Relaxed point defects in ZnMgP4 (P21/c)

Each is one defect in a periodic cell, named by the atoms that it adds and removes. Nearby atoms may have rearranged, and its site needn't be the most stable one. Unless it was free, the lattice is the bulk crystal's, which may come from another functional.

One Mg vacancy (Mg7P32Zn8, charge -2), loosely relaxed in r2SCAN:
47
Lattice="7.4956 0 7.6052 1.6482 7.3349 -7.6178 -1.6482 7.3349 7.6178" pbc="T T T"
Zn 1.677 5.509 -4.631
P 1.74 9.2 -4.603
P 3.019 7.439 -4.261
P 3.712 7.708 -2.208
Mg 5.969 6.643 -1.748
P 0.895 1.748 -0.798
Zn 0.826 5.521 -0.826
P 0.856 9.12 -0.798
Zn 0.867 12.931 -0.841
P 2.232 7.416 -0.61
P 2.128 3.572 -0.425
P 2.128 10.905 -0.45
P 6.887 7.247 0.601
P 2.932 3.216 1.569
P 2.936 10.619 1.581
Mg 3.18 8.048 1.69
Mg 5.1 4.339 2.086
Mg 5.121 11.861 2.098
P 5.407 6.912 2.192
Zn 0.017 5.44 2.97
P 0.045 9.234 2.999
P 1.473 3.591 3.142
P 1.444 10.922 3.171
P 1.294 7.443 3.341
P 6.178 7.218 4.23
P 6.055 3.746 4.433
P 6.064 11.083 4.412
P 7.441 5.443 4.595
Zn 7.515 9.201 4.599
P 2.067 7.714 5.385
Mg 2.342 2.922 5.462
Mg 2.33 10.26 5.526
Mg 4.293 6.63 5.937
P 4.567 4.044 6.028
P 4.572 11.393 6.003
P 0.676 7.427 7.044
P 5.372 11.111 8.035
P 5.356 3.76 8.067
P 5.219 7.243 8.257
Zn 6.699 1.789 8.445
P 6.617 5.548 8.404
Zn 6.646 9.118 8.43
P 6.635 12.89 8.396
P 3.671 7.059 9.803
P 4.553 7.221 11.808
P 5.806 5.443 12.207
Zn 5.842 9.185 12.266

One Zn vacancy (Mg8P32Zn7, charge +2), relaxed in r2SCAN:
47
Lattice="7.4956 0 7.6052 1.6482 7.3349 -7.6178 -1.6482 7.3349 7.6178" pbc="T T T"
Zn 1.668 5.49 -4.634
P 1.76 9.271 -4.62
P 2.938 7.463 -4.226
P 3.761 7.792 -2.213
Mg 5.962 6.627 -1.73
Zn 0.878 12.873 -0.889
P 0.932 1.8 -0.797
Zn 0.884 5.515 -0.756
P 0.897 9.117 -0.812
P 2.274 7.434 -0.631
P 2.159 3.56 -0.398
P 2.113 10.897 -0.422
P 6.878 7.248 0.615
P 2.952 3.232 1.643
P 2.922 10.582 1.594
Mg 3.132 8.01 1.769
Mg 5.151 4.371 2.093
Mg 5.13 11.681 2.094
P 5.398 6.912 2.204
P 1.35 3.732 3.039
P 0.137 9.183 3.018
P 1.435 10.941 3.161
P 1.219 7.341 3.451
P 6.199 7.216 4.229
P 6.067 11.087 4.426
P 6.072 3.75 4.459
P 7.434 5.447 4.637
Zn 7.457 9.191 4.585
Mg 2.291 3.024 5.411
P 2.141 7.802 5.391
Mg 2.378 10.321 5.5
Mg 4.308 6.62 5.915
P 4.549 4.065 5.989
P 4.58 11.415 6.003
P 0.633 7.432 6.96
P 5.359 3.764 8.015
P 5.387 11.111 8.014
P 5.263 7.219 8.284
Zn 6.611 1.812 8.425
P 6.619 12.894 8.375
P 6.59 5.516 8.491
Zn 6.636 9.143 8.452
Mg 1.533 8.036 9.321
P 3.72 6.894 9.8
P 4.586 7.19 11.799
P 5.824 5.438 12.094
Zn 5.814 9.181 12.202

One Zn vacancy (Mg8P32Zn7, charge -2), loosely relaxed in r2SCAN:
47
Lattice="7.4956 0 7.6052 1.6482 7.3349 -7.6178 -1.6482 7.3349 7.6178" pbc="T T T"
Zn 1.673 5.483 -4.652
P 1.735 9.297 -4.605
P 2.951 7.473 -4.238
P 3.755 7.751 -2.212
Mg 5.989 6.611 -1.721
Zn 0.813 12.877 -0.932
P 0.864 1.773 -0.798
Zn 0.773 5.54 -0.788
P 0.866 9.115 -0.806
P 2.256 7.417 -0.634
P 2.123 3.567 -0.454
P 2.125 10.903 -0.452
P 6.884 7.257 0.615
P 2.919 3.265 1.582
P 2.947 10.625 1.572
Mg 3.111 8.031 1.743
Mg 5.134 4.369 2.098
Mg 5.197 11.715 2.111
P 5.39 6.93 2.195
P 0.108 9.208 3.021
P 1.413 3.714 3.11
P 1.463 10.946 3.159
P 1.27 7.374 3.409
P 6.195 7.221 4.221
P 6.065 3.737 4.416
P 6.014 11.094 4.471
P 7.452 5.441 4.59
Zn 7.485 9.234 4.601
Mg 2.307 2.993 5.397
P 2.11 7.762 5.403
Mg 2.33 10.291 5.503
Mg 4.314 6.606 5.923
P 4.563 4.028 5.988
P 4.538 11.375 6.076
P 0.617 7.412 6.988
P 5.388 3.793 8.021
P 5.387 11.103 8.081
P 5.261 7.216 8.226
P 6.644 12.908 8.383
Zn 6.659 1.818 8.454
P 6.652 5.533 8.517
Zn 6.676 9.104 8.464
Mg 1.534 8.054 9.307
P 3.755 6.94 9.812
P 4.58 7.18 11.842
P 5.834 5.375 12.099
Zn 5.862 9.182 12.225

One Zn vacancy (Mg8P32Zn7, charge +1, atomic moments summing to 0.5 μB), relaxed in r2SCAN:
47
Lattice="7.4956 0 7.6052 1.6482 7.3349 -7.6178 -1.6482 7.3349 7.6178" pbc="T T T"
Zn 1.668 5.484 -4.626
P 1.753 9.261 -4.622
P 2.948 7.454 -4.228
P 3.751 7.778 -2.207
Mg 5.963 6.624 -1.722
Zn 0.87 12.877 -0.883
P 0.913 1.812 -0.806
Zn 0.864 5.516 -0.753
P 0.881 9.129 -0.813
P 2.257 7.437 -0.631
P 2.165 3.567 -0.416
P 2.121 10.902 -0.431
P 6.895 7.239 0.621
P 2.941 3.244 1.63
P 2.922 10.596 1.592
Mg 3.126 8.016 1.763
Mg 5.146 4.371 2.094
Mg 5.138 11.691 2.095
P 5.403 6.918 2.2
P 0.122 9.176 3.015
P 1.353 3.723 3.051
P 1.433 10.933 3.162
P 1.241 7.34 3.437
P 6.193 7.233 4.23
P 6.078 3.759 4.449
P 6.076 11.106 4.426
P 7.434 5.465 4.639
Zn 7.474 9.21 4.584
Mg 2.285 3.017 5.4
P 2.123 7.787 5.399
Mg 2.374 10.308 5.493
Mg 4.307 6.618 5.92
P 4.549 4.056 5.979
P 4.583 11.405 6.006
P 0.618 7.437 6.97
P 5.351 3.746 8.012
P 5.377 11.099 8.024
P 5.281 7.204 8.283
Zn 6.639 1.803 8.426
Zn 6.65 9.13 8.45
P 6.626 12.874 8.385
P 6.595 5.482 8.503
Mg 1.53 8.043 9.316
P 3.731 6.908 9.799
P 4.572 7.207 11.81
P 5.831 5.464 12.105
Zn 5.828 9.191 12.201

One Zn vacancy (Mg8P32Zn7, charge -1, atomic moments summing to 0.5 μB), loosely relaxed in r2SCAN:
47
Lattice="7.4956 0 7.6052 1.6482 7.3349 -7.6178 -1.6482 7.3349 7.6178" pbc="T T T"
Zn 1.67 5.489 -4.631
P 1.738 9.286 -4.611
P 2.951 7.468 -4.238
P 3.742 7.754 -2.209
Mg 5.973 6.62 -1.724
Zn 0.839 12.867 -0.912
P 0.874 1.78 -0.801
Zn 0.837 5.523 -0.757
P 0.86 9.115 -0.811
P 2.26 7.432 -0.617
P 2.122 10.895 -0.454
P 2.146 3.556 -0.445
P 6.895 7.242 0.612
P 2.927 3.262 1.596
P 2.93 10.623 1.574
Mg 3.12 8.034 1.759
Mg 5.14 4.368 2.092
Mg 5.159 11.705 2.099
P 5.404 6.926 2.196
P 0.11 9.205 3.021
P 1.395 3.719 3.092
P 1.454 10.948 3.161
P 1.262 7.366 3.409
P 6.189 7.238 4.23
P 6.076 3.752 4.432
P 6.051 11.104 4.441
P 7.439 5.464 4.628
Zn 7.498 9.232 4.594
Mg 2.293 2.999 5.39
P 2.098 7.761 5.406
Mg 2.35 10.29 5.49
Mg 4.303 6.615 5.92
P 4.557 4.043 5.984
P 4.564 11.39 6.033
P 0.614 7.413 6.992
P 5.356 3.741 8.02
P 5.383 11.089 8.048
P 5.273 7.211 8.258
P 6.636 12.879 8.387
Zn 6.673 1.793 8.451
P 6.602 5.488 8.502
Zn 6.686 9.109 8.466
Mg 1.523 8.055 9.31
P 3.739 6.929 9.805
P 4.569 7.219 11.826
P 5.825 5.444 12.09
Zn 5.873 9.203 12.224

One P vacancy (Mg8P31Zn8, charge +1), relaxed in r2SCAN:
47
Lattice="7.4956 0 7.6052 1.6482 7.3349 -7.6178 -1.6482 7.3349 7.6178" pbc="T T T"
Zn 1.618 5.425 -4.653
P 1.814 9.245 -4.672
P 2.944 7.387 -4.245
P 3.737 7.73 -2.223
Mg 5.954 6.593 -1.728
Zn 0.853 5.492 -0.801
P 0.881 9.138 -0.847
Zn 0.807 12.879 -0.841
P 0.952 1.906 -0.72
P 2.251 7.427 -0.641
P 2.118 10.923 -0.458
P 2.172 3.567 -0.169
P 6.859 7.231 0.602
P 2.903 10.621 1.585
Mg 3.168 8.065 1.704
Mg 5.273 4.371 2.136
Mg 5.089 11.803 2.095
P 5.384 6.914 2.203
P 1.592 3.497 2.93
Zn 0.081 5.377 2.976
P 0.06 9.183 3.017
P 1.407 10.903 3.177
P 1.321 7.413 3.419
P 6.197 7.202 4.231
P 6.056 11.082 4.386
P 6.039 3.72 4.47
P 7.441 5.408 4.609
Zn 7.468 9.194 4.576
Mg 2.314 2.955 5.416
P 2.079 7.751 5.452
Mg 2.286 10.305 5.573
Mg 4.306 6.629 5.924
P 4.537 4.056 6.023
P 4.567 11.363 5.977
P 0.58 7.438 7.025
P 5.363 11.075 7.999
P 5.321 3.789 8.062
P 5.244 7.266 8.236
Zn 6.589 1.809 8.414
P 6.612 5.55 8.419
Zn 6.674 9.13 8.415
P 6.602 12.874 8.394
Mg 1.45 8.147 9.34
P 3.745 7.052 9.827
P 4.57 7.217 11.865
P 5.822 5.421 12.187
Zn 5.838 9.2 12.251

One P vacancy (Mg8P31Zn8, charge -1), relaxed in r2SCAN:
47
Lattice="7.4956 0 7.6052 1.6482 7.3349 -7.6178 -1.6482 7.3349 7.6178" pbc="T T T"
Zn 1.677 5.42 -4.609
P 2.542 7.528 -4.071
P 3.706 7.647 -2.209
Mg 6.029 6.637 -1.626
Zn 0.846 12.884 -0.853
P 0.896 1.828 -0.755
Zn 0.823 5.541 -0.836
P 0.921 9.082 -0.83
P 2.191 3.591 -0.475
P 2.295 7.395 -0.536
P 2.144 10.902 -0.471
P 7.043 7.395 0.723
P 2.824 3.316 1.611
P 2.939 10.629 1.568
Mg 3.241 8.073 1.748
Mg 5.108 4.38 2.081
Mg 5.172 11.739 2.141
P 5.473 6.94 2.207
P 1.013 3.441 2.856
Zn 0.023 5.525 2.901
P 0.065 9.217 3.002
P 1.459 10.909 3.161
P 1.325 7.449 3.387
P 6.223 7.159 4.255
P 5.997 3.691 4.422
Zn 7.96 8.833 4.438
P 6.261 10.98 4.371
P 7.422 5.343 4.593
Mg 2.137 2.885 5.245
P 2.093 7.744 5.428
Mg 2.427 10.298 5.485
Mg 4.293 6.558 5.912
P 4.706 11.348 5.924
P 4.482 3.967 5.984
P 0.612 7.433 7.028
P 5.342 3.828 8.036
P 5.384 11.162 8.009
P 5.101 7.344 8.22
P 6.53 5.679 8.35
Zn 6.648 9.167 8.406
P 6.675 12.919 8.418
Zn 6.95 2.122 8.752
Mg 1.252 8.078 9.483
P 3.644 6.982 9.861
P 4.537 7.204 11.861
P 5.849 5.453 12.17
Zn 5.828 9.185 12.259

One interstitial Zn atom (Mg8P32Zn9, charge +2), relaxed in r2SCAN:
49
Lattice="7.4956 0 7.6052 1.6482 7.3349 -7.6178 -1.6482 7.3349 7.6178" pbc="T T T"
Zn 1.57 5.515 -4.634
P 1.652 9.243 -4.594
P 2.908 7.469 -4.272
P 3.691 7.726 -2.222
Mg 5.859 6.572 -1.671
P 0.785 1.77 -0.761
Zn 0.776 5.55 -0.819
P 0.794 9.091 -0.811
Zn 0.733 12.867 -0.832
P 2.203 7.414 -0.639
P 2.031 10.897 -0.491
P 2.054 3.544 -0.418
P 6.781 7.265 0.626
P 2.829 10.625 1.526
P 2.908 3.159 1.57
Mg 3.11 8.069 1.706
Mg 5.027 11.721 2.109
Mg 5.064 4.431 2.203
P 5.324 6.949 2.227
Zn -0.038 5.475 3.023
P -0.001 9.214 3.073
P 1.333 10.968 3.07
P 1.421 3.561 3.184
P 1.29 7.482 3.505
P 6.127 7.22 4.252
P 5.954 11.047 4.44
P 6.008 3.736 4.479
P 7.391 5.443 4.619
Zn 7.414 9.188 4.631
Mg 2.132 10.449 5.347
Mg 2.305 2.928 5.522
P 2.051 7.795 5.576
Mg 4.26 6.528 5.883
P 4.523 4.014 6.063
P 4.489 11.275 6.091
P 0.523 7.428 7.128
Mg 3.42 9.162 7.717
P 5.3 3.78 8.096
P 5.345 11.084 8.111
P 5.151 7.262 8.275
P 6.566 5.56 8.423
P 6.544 12.942 8.429
Zn 6.585 1.803 8.47
Zn 6.677 9.099 8.491
Zn 1.351 7.973 9.369
P 3.59 6.979 9.829
P 4.408 7.243 11.881
P 5.663 5.452 12.212
Zn 5.762 9.188 12.281

One interstitial Zn atom (Mg8P32Zn9, charge -2), loosely relaxed in r2SCAN:
49
Lattice="7.4956 0 7.6052 1.6482 7.3349 -7.6178 -1.6482 7.3349 7.6178" pbc="T T T"
Zn 1.661 5.439 -4.635
P 1.708 9.15 -4.574
P 3 7.414 -4.25
P 3.729 7.722 -2.181
Mg 5.943 6.556 -1.716
Zn 0.792 5.605 -0.873
P 0.871 1.762 -0.824
P 0.852 9.117 -0.79
Zn 0.838 12.861 -0.831
P 2.234 3.545 -0.558
P 2.244 7.43 -0.576
P 2.133 10.892 -0.441
P 6.88 7.211 0.565
Zn 0.459 3.753 1.093
P 3.004 3.212 1.595
P 2.896 10.6 1.625
Mg 3.212 8.064 1.7
Mg 5.177 4.395 2.078
Mg 5.097 11.773 2.098
P 5.41 6.922 2.205
Zn -0.034 5.518 3.009
P 0.051 9.189 3.003
P 1.432 10.886 3.233
P 1.458 3.536 3.306
P 1.334 7.433 3.324
P 6.16 7.222 4.266
P 6.093 3.754 4.364
P 6.113 11.102 4.352
P 7.447 5.463 4.575
Zn 7.483 9.196 4.642
P 2.068 7.706 5.398
Mg 2.495 10.208 5.491
Mg 2.397 2.909 5.612
Mg 4.28 6.599 5.898
P 4.584 4.077 5.964
P 4.651 11.369 5.983
P 0.595 7.412 7.015
P 5.276 3.845 8.049
P 5.384 11.122 8.079
P 5.079 7.397 8.162
Zn 6.58 1.723 8.418
P 6.545 5.69 8.373
Zn 6.646 9.151 8.444
P 6.653 12.886 8.409
Mg 1.555 8.032 9.299
P 3.738 6.953 9.867
P 4.509 7.232 11.911
P 5.806 5.481 12.234
Zn 5.848 9.204 12.225

One interstitial Zn atom (Mg8P32Zn9, charge -1, atomic moments summing to 0.4 μB), loosely relaxed in r2SCAN:
49
Lattice="7.4956 0 7.6052 1.6482 7.3349 -7.6178 -1.6482 7.3349 7.6178" pbc="T T T"
Zn 1.668 5.447 -4.64
P 1.722 9.169 -4.585
P 2.988 7.417 -4.244
P 3.728 7.717 -2.18
Mg 5.952 6.591 -1.716
Zn 0.805 5.597 -0.887
P 0.871 1.735 -0.827
P 0.852 9.106 -0.794
Zn 0.843 12.856 -0.841
P 2.247 7.421 -0.577
P 2.199 3.531 -0.543
P 2.121 10.888 -0.439
P 6.864 7.218 0.597
Zn 0.46 3.771 1.111
P 3.01 3.206 1.609
P 2.899 10.615 1.616
Mg 3.2 8.076 1.7
Mg 5.186 4.376 2.093
Mg 5.117 11.736 2.104
P 5.395 6.919 2.21
Zn -0.013 5.523 3.007
P 0.049 9.209 2.997
P 1.435 10.899 3.227
P 1.491 3.539 3.305
P 1.324 7.448 3.323
P 6.179 7.223 4.245
P 6.076 3.743 4.408
P 6.095 11.082 4.391
P 7.444 5.449 4.569
Zn 7.499 9.196 4.634
P 2.064 7.71 5.395
Mg 2.467 10.213 5.489
Mg 2.386 2.902 5.616
Mg 4.283 6.63 5.896
P 4.565 4.095 5.966
P 4.626 11.389 5.992
P 0.604 7.398 7.014
P 5.312 3.843 8.019
P 5.391 11.127 8.051
P 5.057 7.407 8.189
Zn 6.596 1.714 8.414
P 6.552 5.709 8.369
Zn 6.646 9.151 8.44
P 6.655 12.899 8.404
Mg 1.539 8.024 9.304
P 3.72 6.934 9.864
P 4.531 7.22 11.878
P 5.81 5.451 12.22
Zn 5.851 9.199 12.224

One interstitial P atom (Mg8P33Zn8, charge +1), loosely relaxed in r2SCAN:
49
Lattice="7.4956 0 7.6052 1.6482 7.3349 -7.6178 -1.6482 7.3349 7.6178" pbc="T T T"
Zn 1.662 5.507 -4.626
P 1.73 9.254 -4.603
P 2.973 7.47 -4.198
P 3.725 7.691 -2.159
Mg 5.953 6.599 -1.684
P 0.85 1.792 -0.889
P 2.136 3.556 -0.876
Zn 0.798 5.534 -0.896
P 0.846 9.121 -0.826
Zn 0.845 12.869 -0.845
P 2.194 7.407 -0.624
P 2.097 10.895 -0.395
P 6.951 7.292 0.603
P 3.069 3.163 1.065
P 2.877 10.588 1.615
Mg 3.125 7.986 1.712
Mg 5.168 4.399 2.056
P 5.413 6.96 2.121
Mg 5.107 11.691 2.087
P 2.419 4.656 2.375
Zn -0.074 5.548 3.013
P 0.004 9.269 3.019
P 1.415 10.947 3.179
P 1.242 7.506 3.395
P 1.154 3.624 3.809
P 6.137 7.245 4.167
P 6.023 3.76 4.414
P 6.067 11.089 4.417
P 7.387 5.478 4.548
Zn 7.461 9.184 4.593
P 2.077 7.705 5.4
Mg 2.479 10.215 5.363
Mg 2.425 2.845 5.826
Mg 4.301 6.609 5.886
P 4.592 4.068 6.044
P 4.606 11.391 6.021
P 0.571 7.429 6.946
P 5.42 11.121 8.038
P 5.391 3.77 8.063
P 5.249 7.246 8.219
Zn 6.731 1.851 8.422
P 6.648 5.548 8.397
Zn 6.662 9.136 8.431
P 6.662 12.908 8.396
Mg 1.482 8.004 9.276
P 3.723 6.917 9.756
P 4.446 7.24 11.794
P 5.722 5.506 12.229
Zn 5.743 9.196 12.172

One interstitial P atom (Mg8P33Zn8, charge +3), loosely relaxed in r2SCAN:
49
Lattice="7.4956 0 7.6052 1.6482 7.3349 -7.6178 -1.6482 7.3349 7.6178" pbc="T T T"
Zn 1.686 5.415 -4.642
P 1.71 8.949 -4.608
P 3.081 7.309 -4.239
P 3.748 7.761 -2.214
Mg 5.943 6.6 -1.697
Zn 0.921 5.507 -0.946
P 0.852 1.778 -0.837
P 0.87 9.099 -0.816
P 2.256 7.41 -0.652
Zn 0.9 12.873 -0.713
P 2.117 3.537 -0.511
P 2.124 10.885 -0.444
P 6.913 7.202 0.596
P 2.875 3.322 1.516
Mg 3.251 8.071 1.632
P 2.94 10.612 1.565
Mg 5.13 4.405 2.007
Mg 5.188 11.629 2.061
P 5.42 6.927 2.158
P 1.31 3.483 3.031
P 0.112 9.242 3.025
P 1.485 10.93 3.159
P 1.49 7.579 3.482
Zn 0.087 5.869 3.684
P 6.19 7.215 4.183
P 6.094 3.752 4.268
P 7.444 5.452 4.541
P 6.073 11.057 4.455
Zn 7.479 9.142 4.63
Mg 2.273 2.976 5.476
P 2.176 7.829 5.549
Mg 2.392 10.354 5.494
P 4.506 4.071 5.73
Mg 4.368 6.637 5.918
P 4.6 11.378 6.038
P 0.613 7.448 7.021
P 5.22 3.657 7.733
P 5.396 11.046 8.041
P 6.593 5.346 8.154
P 5.357 7.162 8.305
Zn 6.643 1.756 8.382
P 6.627 12.829 8.425
Zn 6.723 9.095 8.456
Mg 1.604 8.059 9.3
P 3.792 6.845 9.784
P 6.754 4.094 9.947
P 4.486 7.291 11.814
Zn 5.855 9.234 12.211
P 5.602 5.53 12.417

One interstitial P atom (Mg8P33Zn8, charge -1), relaxed in r2SCAN:
49
Lattice="7.4956 0 7.6052 1.6482 7.3349 -7.6178 -1.6482 7.3349 7.6178" pbc="T T T"
Zn 1.649 5.474 -4.622
P 1.603 9.157 -4.595
P 2.933 7.438 -4.253
P 3.712 7.715 -2.213
Mg 5.922 6.597 -1.706
P 0.795 1.713 -0.853
Zn 0.822 12.894 -0.87
P 1.989 3.572 -0.762
Zn 0.789 5.603 -0.836
P 0.849 9.122 -0.811
P 2.241 7.43 -0.621
P 2.111 10.909 -0.441
P 3.577 3.208 0.571
P 6.886 7.254 0.605
P 2.88 10.629 1.591
Mg 3.154 8.07 1.69
Mg 5.194 4.463 2.125
Mg 5.129 11.689 2.09
P 5.385 6.976 2.178
P 3.132 3.145 2.816
Zn -0.064 5.52 2.979
P 0.043 9.21 3.014
P 1.426 10.916 3.196
P 1.171 3.595 3.436
P 1.299 7.434 3.372
P 6.117 7.238 4.227
P 6.142 3.787 4.438
P 6.044 11.101 4.435
P 7.441 5.52 4.608
Zn 7.419 9.188 4.629
P 2.071 7.707 5.404
Mg 2.397 10.237 5.49
Mg 2.37 2.908 5.564
Mg 4.269 6.565 5.902
P 4.612 4.02 6.002
P 4.588 11.387 6.04
P 0.586 7.416 6.999
P 5.381 3.768 8.039
P 5.42 11.129 8.07
P 5.212 7.254 8.206
Zn 6.664 1.794 8.432
P 6.616 5.566 8.399
Zn 6.661 9.134 8.439
P 6.658 12.908 8.403
Mg 1.539 8.175 9.309
P 3.7 6.9 9.761
P 4.442 7.245 11.792
P 5.738 5.5 12.196
Zn 5.795 9.167 12.203

One interstitial P atom (Mg8P33Zn8, charge -3), loosely relaxed in r2SCAN:
49
Lattice="7.4956 0 7.6052 1.6482 7.3349 -7.6178 -1.6482 7.3349 7.6178" pbc="T T T"
Zn 1.68 5.466 -4.689
P 1.659 9.195 -4.594
P 3.009 7.463 -4.298
P 3.757 7.742 -2.249
Mg 6.01 6.667 -1.717
P 0.84 1.759 -0.797
Zn 0.736 5.537 -0.816
P 0.896 9.103 -0.792
Zn 0.898 12.921 -0.838
P 2.266 7.395 -0.661
P 2.024 3.577 -0.428
P 2.158 10.898 -0.395
P 6.905 7.213 0.622
P 2.936 10.573 1.643
P 2.768 3.314 1.659
Mg 3.178 7.985 1.684
Mg 5.127 4.076 1.934
Mg 5.195 11.645 2.116
P 5.378 6.787 2.154
Zn -0.041 5.475 2.977
P 0.056 9.241 2.994
P 1.305 3.619 3.253
P 1.259 7.414 3.305
P 1.471 10.903 3.259
P 6.13 7.193 4.189
P 6.032 3.753 4.391
P 6.151 11.126 4.425
P 7.423 5.45 4.569
Zn 7.467 9.164 4.632
P 2.07 7.786 5.324
Mg 2.335 2.973 5.505
Mg 2.435 10.246 5.733
P 4.643 11.49 5.914
P 4.555 4.114 5.984
Mg 4.27 6.8 5.99
P 0.647 7.436 6.978
P 3.449 9.279 7.814
P 5.376 3.761 8.009
P 5.357 11.048 7.971
P 5.196 7.292 8.252
P 6.708 12.886 8.33
Zn 6.646 1.779 8.44
Zn 6.686 9.136 8.429
P 6.585 5.542 8.468
Mg 1.705 8.175 9.215
P 3.761 6.82 9.892
P 4.578 7.202 11.852
P 5.88 5.469 12.239
Zn 5.84 9.208 12.235

One interstitial P atom (Mg8P33Zn8, charge +2, atomic moments summing to 0.5 μB), loosely relaxed in r2SCAN:
49
Lattice="7.4956 0 7.6052 1.6482 7.3349 -7.6178 -1.6482 7.3349 7.6178" pbc="T T T"
P 1.704 8.937 -4.678
Zn 1.699 5.414 -4.605
P 3.082 7.313 -4.233
P 3.755 7.765 -2.204
Mg 5.923 6.565 -1.712
Zn 0.938 5.513 -0.96
P 0.851 1.762 -0.848
P 0.88 9.108 -0.82
P 2.265 7.415 -0.641
Zn 0.913 12.881 -0.606
P 2.121 3.526 -0.542
P 2.143 10.886 -0.434
P 6.9 7.163 0.576
P 2.88 3.308 1.484
Mg 3.233 8.056 1.648
P 2.973 10.606 1.577
Mg 5.121 4.413 2.002
Mg 5.265 11.594 2.065
P 5.419 6.937 2.159
P 1.282 3.442 2.963
P 0.127 9.242 3.03
P 1.505 10.928 3.162
P 1.475 7.555 3.499
Zn -0.099 6.002 3.722
P 6.196 7.241 4.182
P 6.091 3.758 4.255
P 7.437 5.463 4.543
P 6.107 11.092 4.484
Zn 7.53 9.175 4.605
Mg 2.236 2.991 5.404
Mg 2.402 10.322 5.49
P 2.183 7.806 5.557
P 4.489 4.046 5.705
Mg 4.378 6.613 5.896
P 4.599 11.342 6.05
P 0.625 7.457 7.044
P 5.228 3.641 7.705
P 6.602 5.322 8.093
P 5.389 11.02 8.06
Zn 6.616 1.725 8.339
P 5.378 7.147 8.26
Zn 6.74 9.08 8.456
P 6.609 12.808 8.481
Mg 1.625 8.04 9.326
P 3.825 6.814 9.764
P 6.799 4.276 9.973
P 4.44 7.316 11.808
Zn 5.849 9.235 12.199
P 5.54 5.593 12.587

Mg in place of one P atom (Mg9P31Zn8, charge +1), relaxed in r2SCAN:
48
Lattice="7.4956 0 7.6052 1.6482 7.3349 -7.6178 -1.6482 7.3349 7.6178" pbc="T T T"
Zn 1.672 5.354 -4.606
Mg 1.743 9.163 -4.611
P 3.077 7.164 -4.219
P 3.771 7.702 -2.225
Mg 5.989 6.63 -1.69
P 0.92 1.83 -0.78
Zn 0.847 5.553 -0.835
P 0.934 9.117 -0.833
Zn 0.846 12.888 -0.84
P 2.294 7.409 -0.642
P 2.151 10.927 -0.461
P 2.165 3.609 -0.409
P 6.94 7.216 0.675
P 2.925 3.298 1.614
P 2.919 10.597 1.566
Mg 3.179 8.04 1.698
Mg 5.168 4.344 2.096
Mg 5.072 11.791 2.088
P 5.409 6.91 2.203
Zn -0.003 5.533 2.945
P 0.077 9.2 2.993
P 1.519 3.821 3.198
P 1.456 10.871 3.169
P 1.313 7.444 3.384
P 6.171 7.142 4.235
P 6.064 3.72 4.443
P 6.035 11.141 4.396
P 7.458 5.398 4.607
Zn 7.086 9.149 4.918
Mg 2.33 2.933 5.439
P 2.077 7.758 5.415
Mg 2.356 10.302 5.511
Mg 4.247 6.576 5.916
P 4.558 4.022 5.996
P 4.583 11.4 6.03
P 0.617 7.427 7.012
Zn 6.45 1.848 7.985
P 5.407 11.112 8.037
P 5.324 3.859 8.054
P 5.232 7.283 8.201
P 6.637 5.612 8.381
Zn 6.686 9.139 8.421
P 6.686 12.864 8.432
Mg 1.513 8.059 9.366
P 3.772 6.983 9.815
P 4.561 7.229 11.851
P 5.826 5.457 12.206
Zn 5.87 9.195 12.228

Mg in place of one P atom (Mg9P31Zn8, charge +3), relaxed in r2SCAN:
48
Lattice="7.4956 0 7.6052 1.6482 7.3349 -7.6178 -1.6482 7.3349 7.6178" pbc="T T T"
Zn 1.671 5.487 -4.609
P 3.009 7.503 -4.164
P 3.797 7.649 -2.126
Mg 6.035 6.622 -1.606
Zn 0.816 5.446 -0.955
P 0.852 1.725 -0.771
P 0.899 9.091 -0.781
Zn 0.815 12.855 -0.75
P 2.267 7.386 -0.567
P 2.121 10.904 -0.457
P 2.12 3.453 -0.403
P 6.95 7.251 0.729
Mg 1.907 5.646 1.48
P 2.917 10.745 1.577
Mg 3.382 8.301 1.717
P 2.58 3.201 1.817
Mg 5.168 11.738 2.11
Mg 5.121 4.19 2.168
P 5.37 6.83 2.212
P 0.789 2.285 2.965
Zn -0.369 5.797 3.048
P 0.096 9.241 3.006
P 1.467 10.942 3.208
P 1.355 7.448 3.386
P 6.125 7.133 4.244
P 6.059 3.665 4.467
P 6.012 11.061 4.452
P 7.414 5.389 4.565
Zn 7.243 9.105 4.807
P 2.114 7.669 5.445
Mg 2.28 2.847 5.488
Mg 2.388 10.233 5.531
Mg 4.313 6.504 5.977
P 4.582 3.941 6.058
P 4.561 11.382 6.069
P 0.612 7.38 7.01
P 5.393 3.679 8.097
P 5.364 11.069 8.081
P 5.321 7.231 8.259
P 6.67 5.469 8.391
Zn 6.685 9.143 8.45
P 6.633 12.845 8.472
Zn 6.779 1.796 8.632
Mg 1.579 7.923 9.341
P 3.833 6.934 9.821
P 4.531 7.239 11.87
P 5.717 5.42 12.34
Zn 5.878 9.167 12.251

Mg in place of one P atom (Mg9P31Zn8, charge -1), relaxed in r2SCAN:
48
Lattice="7.4956 0 7.6052 1.6482 7.3349 -7.6178 -1.6482 7.3349 7.6178" pbc="T T T"
Zn 1.695 5.476 -4.609
P 3.067 7.321 -4.15
P 3.8 7.713 -2.121
Mg 5.979 6.591 -1.689
P 0.861 9.104 -0.94
Zn 0.825 5.54 -0.847
Zn 0.799 12.862 -0.848
P 0.777 1.787 -0.72
P 2.24 7.429 -0.624
P 2.109 10.892 -0.489
P 2.085 3.542 -0.44
P 6.872 7.213 0.625
P 2.942 3.172 1.541
P 2.882 10.582 1.55
Mg 3.125 8.008 1.719
Mg 5.103 4.303 2.107
Mg 5.097 11.724 2.088
P 5.359 6.849 2.166
Mg 0.514 2.267 3.008
Zn 0.035 5.405 2.964
P 0.012 9.245 2.988
P 1.42 10.912 3.153
P 2.068 4.214 3.304
P 1.227 7.47 3.389
P 6.135 7.168 4.2
P 6.032 3.726 4.438
Zn 7.383 9.148 4.434
P 5.996 11.061 4.416
P 7.425 5.42 4.585
P 2.013 7.767 5.423
Mg 2.383 2.925 5.504
Mg 2.305 10.307 5.499
Mg 4.227 6.586 5.862
P 4.557 4.065 6.024
P 4.546 11.378 6.04
P 0.545 7.424 7.011
P 5.334 3.783 8.046
P 5.376 11.098 8.054
P 5.257 7.228 8.191
P 6.639 5.531 8.4
Zn 6.678 9.127 8.37
P 6.64 12.877 8.428
Zn 6.485 1.813 8.495
Mg 1.489 7.938 9.366
P 3.778 6.938 9.79
P 4.55 7.186 11.832
P 5.787 5.387 12.187
Zn 5.821 9.187 12.268
